Relaxed structures: Ta(110) on C-ended Ti3AlC(001) (antiperovskite structure)

The metal film is strained to fit the substrate, and the learned potential PET-MAD placed it. DFT then relaxed the substrate's upper half and the film's two nearest planes, with the rest of the film rigid.

The substrate's slab alone (8 Al, 8 C and 24 Ti atoms), relaxed in r2SCAN+rVV10:
40
Lattice="8.3208 0 0 0 8.3208 0 0 0 26.5914" pbc="T T F"
Ti 2.08 2.08 5.5
Ti 6.24 2.08 5.5
Ti 2.08 6.24 5.5
Ti 6.24 6.24 5.5
Al 0 0 5.611
Al 4.16 0 5.611
Al 0 4.16 5.611
Al 4.16 4.16 5.611
Ti 2.08 0 7.549
Ti 6.24 0 7.549
Ti 0 2.08 7.549
C 2.08 2.08 7.549
Ti 4.16 2.08 7.549
C 6.24 2.08 7.549
Ti 2.08 4.16 7.549
Ti 6.24 4.16 7.549
Ti 0 6.24 7.549
C 2.08 6.24 7.549
Ti 4.16 6.24 7.549
C 6.24 6.24 7.549
Al 0 0 9.637
Al 4.16 0 9.637
Ti 2.08 2.08 9.614
Ti 6.24 2.08 9.614
Al 0 4.16 9.637
Al 4.16 4.16 9.637
Ti 2.08 6.24 9.614
Ti 6.24 6.24 9.614
Ti 2.079 0 11.552
Ti 6.24 0 11.552
Ti -0.001 2.08 11.553
Ti 4.16 2.08 11.553
Ti 2.079 4.16 11.552
Ti 6.24 4.16 11.552
Ti -0.001 6.24 11.553
Ti 4.16 6.24 11.553
C 2.079 2.08 11.86
C 6.24 2.08 11.86
C 2.079 6.24 11.86
C 6.24 6.24 11.86

The strained film alone (36 Ta atoms), relaxed in r2SCAN+rVV10:
36
Lattice="8.3208 0 0 0 8.3208 0 0 0 26.5914" pbc="T T F"
Ta 6.911 0.765 14.179
Ta 1.364 1.69 14.179
Ta 4.138 2.615 14.179
Ta 6.911 3.539 14.179
Ta 1.364 4.464 14.179
Ta 4.138 5.388 14.179
Ta 6.911 6.313 14.179
Ta 1.364 7.237 14.179
Ta 4.138 8.162 14.179
Ta 2.75 0.765 16.419
Ta 5.524 1.69 16.419
Ta 8.297 2.614 16.419
Ta 2.75 3.539 16.419
Ta 5.524 4.463 16.419
Ta 8.297 5.388 16.419
Ta 2.75 6.312 16.419
Ta 5.524 7.237 16.419
Ta 8.297 8.162 16.419
Ta 6.911 0.765 18.735
Ta 1.364 1.69 18.735
Ta 4.137 2.614 18.735
Ta 6.911 3.539 18.735
Ta 1.364 4.463 18.735
Ta 4.137 5.388 18.735
Ta 6.911 6.312 18.735
Ta 1.364 7.237 18.735
Ta 4.137 8.161 18.735
Ta 2.75 0.765 21.065
Ta 5.524 1.69 21.065
Ta 8.297 2.614 21.065
Ta 2.75 3.539 21.065
Ta 5.524 4.463 21.065
Ta 8.297 5.388 21.065
Ta 2.75 6.312 21.065
Ta 5.524 7.237 21.065
Ta 8.297 8.161 21.065
